Relaxed crystal structures

Cu3NbS4 (P-43m), relaxed in B3LYP:
{"group": "P-43m", "cell": {"a": 5.679}, "sites": [["Cu", "3c", 0, 0.5, 0.5], ["Nb", "1b", 0.5, 0.5, 0.5], ["S", "4e", 0.265, 0.265, 0.265]]}

Tl2CuNbS4 (Fddd), relaxed in r2SCAN:
{"group": "Fddd", "origin": 2, "cell": {"a": 5.563, "b": 13.231, "c": 22.885}, "sites": [["Tl", "16g", 0.125, 0.125, 0.4477], ["Cu", "8a", 0.125, 0.125, 0.125], ["Nb", "8b", 0.125, 0.125, 0.625], ["S", "32h", 0.1184, 0.2763, 0.9317]]}

Tl2CuNbS4 (C2/c), relaxed in r2SCAN:
{"group": "C2/c", "cell": {"a": 13.456, "b": 5.554, "c": 12.296, "beta": 113.48}, "sites": [["Tl", "8f", 0.3203, 0.1491, 0.9003], ["Cu", "4e", 0, 0.0493, 0.25], ["Nb", "4e", 0, 0.5491, 0.25], ["S", "8f", 0.6452, 0.1949, 0.8473], ["S", "8f", 0.9637, 0.2072, 0.8798]]}

KNb3S6 (P-6m2), relaxed in r2SCAN:
{"group": "P-6m2", "cell": {"a": 3.404, "c": 20.111}, "sites": [["K", "1e", "2/3", "1/3", 0], ["Nb", "2g", 0, 0, 0.1935], ["Nb", "1b", 0, 0, 0.5], ["S", "2h", "1/3", "2/3", 0.1157], ["S", "2h", "1/3", "2/3", 0.2679], ["S", "2i", "2/3", "1/3", 0.4234]]}

Cs2CuNbS4 (Fddd), relaxed in r2SCAN:
{"group": "Fddd", "origin": 2, "cell": {"a": 5.608, "b": 14.258, "c": 25.092}, "sites": [["Cs", "16g", 0.125, 0.125, 0.4481], ["Cu", "8a", 0.125, 0.125, 0.125], ["Nb", "8b", 0.125, 0.125, 0.625], ["S", "32h", 0.1197, 0.2834, 0.9263]]}
